Relaxed structures from a DFT study of CH3N adsorbed on Ni/Si-terminated NiSi(010) (axes b < a < c)

They can include metastable forms and reference structures, such as a clean host or a free molecule. Learned potentials proposed many of the starting structures, and made any amorphous part.

A slab (CH3NNi40Si40), relaxed in rev-vdW-DF2 with the first 32 atoms held:
85
Lattice="11.2008 0 0 -5.6004 10.3126 0 0 0 22.5" pbc="T T F"
Ni 1.742 0.04 6
Ni 7.342 0.04 6
Si -0.473 0.931 6
Si 5.128 0.931 6
Ni 1.058 2.618 6
Ni 6.659 2.618 6
Si 3.273 3.509 6
Si 8.873 3.509 6
Ni 1.742 5.196 6
Ni 7.343 5.196 6
Si -0.473 6.087 6
Si 5.128 6.087 6
Ni 1.058 7.774 6
Ni 6.659 7.774 6
Si -2.328 8.666 6
Si 3.273 8.666 6
Si 2.328 1.647 7.682
Si 7.928 1.647 7.682
Ni -1.058 2.538 7.682
Ni 4.542 2.538 7.682
Si 0.473 4.225 7.682
Si 6.073 4.225 7.682
Ni -1.742 5.117 7.682
Ni 3.858 5.117 7.682
Si -3.273 6.803 7.682
Si 2.328 6.803 7.682
Ni -1.058 7.695 7.682
Ni 4.542 7.695 7.682
Si 0.473 9.382 7.682
Si 6.073 9.382 7.682
Ni -1.742 10.273 7.682
Ni 3.858 10.273 7.682
Si 5.178 0.885 9.312
Ni 6.678 2.629 9.329
Si 3.219 3.55 9.291
Ni 7.354 5.216 9.343
Ni 1.059 7.773 9.342
Ni 1.736 0.047 9.364
Ni 7.356 0.047 9.387
Si -0.486 0.943 9.375
Ni 1.046 2.633 9.393
Si 8.872 3.522 9.356
Ni 1.731 5.218 9.377
Si -0.48 6.095 9.355
Si 5.123 6.1 9.369
Ni 6.647 7.79 9.356
Si -2.339 8.67 9.355
Si 3.273 8.673 9.363
Ni 4.56 2.539 10.781
Si 2.405 1.641 11.012
Si 6.076 4.245 10.996
Ni -1.736 5.13 11.049
Si -3.273 6.803 11.041
Ni -1.08 7.684 11.032
Si 0.47 9.326 11.025
Si 6.042 9.371 11.037
Ni -1.695 10.274 11.031
Si 7.895 1.684 11.078
Ni -1.1 2.556 11.065
Si 0.443 4.239 11.056
Ni 3.898 5.102 11.073
Si 2.323 6.787 11.07
Ni 4.497 7.705 11.058
Ni 3.84 10.303 11.079
Ni 1.765 0.064 12.533
Ni 1.13 2.652 12.513
Ni 7.221 0.116 12.578
Si -0.334 0.938 12.642
Ni 6.577 2.724 12.611
Si 3.33 3.395 12.647
Ni 1.79 5.169 12.591
Ni 7.308 5.261 12.589
Ni 1.039 7.795 12.612
Ni 6.662 7.818 12.58
Si 5.089 1.014 12.679
Si 8.736 3.522 12.682
Si -0.362 6.025 12.703
Si 5.19 6.097 12.692
Si -2.401 8.635 12.673
Si 3.127 8.696 12.673
N 4.591 2.486 13.625
C 4.606 2.553 15.102
H 4.806 3.584 15.43
H 5.398 1.901 15.498
H 3.637 2.226 15.515

A slab (CH3NNi40Si40), relaxed in rev-vdW-DF2 with the first 32 atoms held:
85
Lattice="11.2008 0 0 -5.6004 10.3126 0 0 0 22.5" pbc="T T F"
Ni 1.742 0.04 6
Ni 7.342 0.04 6
Si -0.473 0.931 6
Si 5.128 0.931 6
Ni 1.058 2.618 6
Ni 6.659 2.618 6
Si 3.273 3.509 6
Si 8.873 3.509 6
Ni 1.742 5.196 6
Ni 7.343 5.196 6
Si -0.473 6.087 6
Si 5.128 6.087 6
Ni 1.058 7.774 6
Ni 6.659 7.774 6
Si -2.328 8.666 6
Si 3.273 8.666 6
Si 2.328 1.647 7.682
Si 7.928 1.647 7.682
Ni -1.058 2.538 7.682
Ni 4.542 2.538 7.682
Si 0.473 4.225 7.682
Si 6.073 4.225 7.682
Ni -1.742 5.117 7.682
Ni 3.858 5.117 7.682
Si -3.273 6.803 7.682
Si 2.328 6.803 7.682
Ni -1.058 7.695 7.682
Ni 4.542 7.695 7.682
Si 0.473 9.382 7.682
Si 6.073 9.382 7.682
Ni -1.742 10.273 7.682
Ni 3.858 10.273 7.682
Si 5.161 0.916 9.339
Ni 1.033 2.637 9.327
Ni 6.66 2.628 9.338
Si 3.247 3.539 9.327
Si 8.871 3.525 9.342
Si -2.342 8.669 9.348
Ni 1.739 0.044 9.351
Ni 7.355 0.037 9.376
Si -0.472 0.928 9.356
Ni 1.743 5.215 9.381
Ni 7.341 5.207 9.362
Si -0.466 6.107 9.353
Si 5.125 6.088 9.38
Ni 1.07 7.787 9.37
Ni 6.651 7.787 9.364
Si 3.288 8.666 9.368
Ni 4.535 2.534 10.912
Si 2.302 1.668 10.972
Si 7.96 1.665 11.006
Ni -1.078 2.525 11.02
Si 0.444 4.209 11.034
Ni -1.734 5.129 11.024
Si -3.269 6.8 11.04
Ni -1.075 7.713 11.029
Si 0.434 9.407 11.042
Ni -1.716 10.296 11.003
Si 6.1 4.177 11.057
Ni 3.9 5.094 11.088
Si 2.356 6.788 11.069
Ni 4.533 7.708 11.069
Si -5.091 9.39 11.08
Ni 3.877 10.278 11.062
Ni 1.89 0.129 12.628
Ni 7.288 0.127 12.583
Ni 1.044 2.646 12.553
Ni 6.706 2.569 12.612
Ni 1.744 5.184 12.57
Ni 7.354 5.224 12.586
Si -0.374 6.054 12.649
Ni 1.044 7.817 12.56
Ni 6.677 7.81 12.597
Si -0.327 0.877 12.684
Si 3.198 3.409 12.742
Si 8.797 3.492 12.655
Si 5.238 6.068 12.676
Si -2.394 8.597 12.692
Si 3.151 8.7 12.67
Si 4.354 1.26 12.878
N 5.938 1.079 13.636
C 6.109 1.025 15.101
H 7.161 1.204 15.366
H 5.812 0.037 15.49
H 5.493 1.796 15.596
